Relaxed crystal structures

Tb3Cu3Sb4 (I-43d), relaxed in r2SCAN:
{"group": "I-43d", "cell": {"a": 9.564}, "sites": [["Tb", "12a", 0.375, 0, 0.25], ["Cu", "12b", 0.875, 0, 0.25], ["Sb", "16c", 0.0786, 0.0786, 0.0786]]}

Pa3Rh3Sb4 (I-43d), relaxed in r2SCAN:
{"group": "I-43d", "cell": {"a": 9.607}, "sites": [["Pa", "12a", 0.375, 0, 0.25], ["Rh", "12b", 0.875, 0, 0.25], ["Sb", "16c", 0.0855, 0.0855, 0.0855]]}

Ta3Rh3Sb4 (I-43d), relaxed in r2SCAN:
{"group": "I-43d", "cell": {"a": 9.125}, "sites": [["Ta", "12a", 0.375, 0, 0.25], ["Rh", "12b", 0.875, 0, 0.25], ["Sb", "16c", 0.0936, 0.0936, 0.0936]]}

Pa3Rh3Sb4 (R3m), relaxed in r2SCAN:
{"group": "R3m", "cell": {"a": 9.308, "c": 10.723}, "sites": [["Pa", "9b", 0.1587, 0.8413, 0.3333], ["Rh", "9b", 0.156, 0.844, 0.5834], ["Sb", "3a", 0, 0, 0.5118], ["Sb", "9b", 0.8226, 0.1774, 0.184]]}

Pa3Rh3Sb4 (Imm2), relaxed in r2SCAN:
{"group": "Imm2", "cell": {"a": 4.37, "b": 4.327, "c": 24.895}, "sites": [["Pa", "2a", 0, 0, 0], ["Pa", "2a", 0, 0, 0.6969], ["Pa", "2a", 0, 0, 0.3099], ["Sb", "2a", 0, 0, 0.5549], ["Sb", "2a", 0, 0, 0.4423], ["Sb", "2a", 0, 0, 0.1867], ["Sb", "2a", 0, 0, 0.8253], ["Rh", "2b", 0, 0.5, 0.1172], ["Rh", "2b", 0, 0.5, 0.6177], ["Rh", "2b", 0, 0.5, 0.886]]}
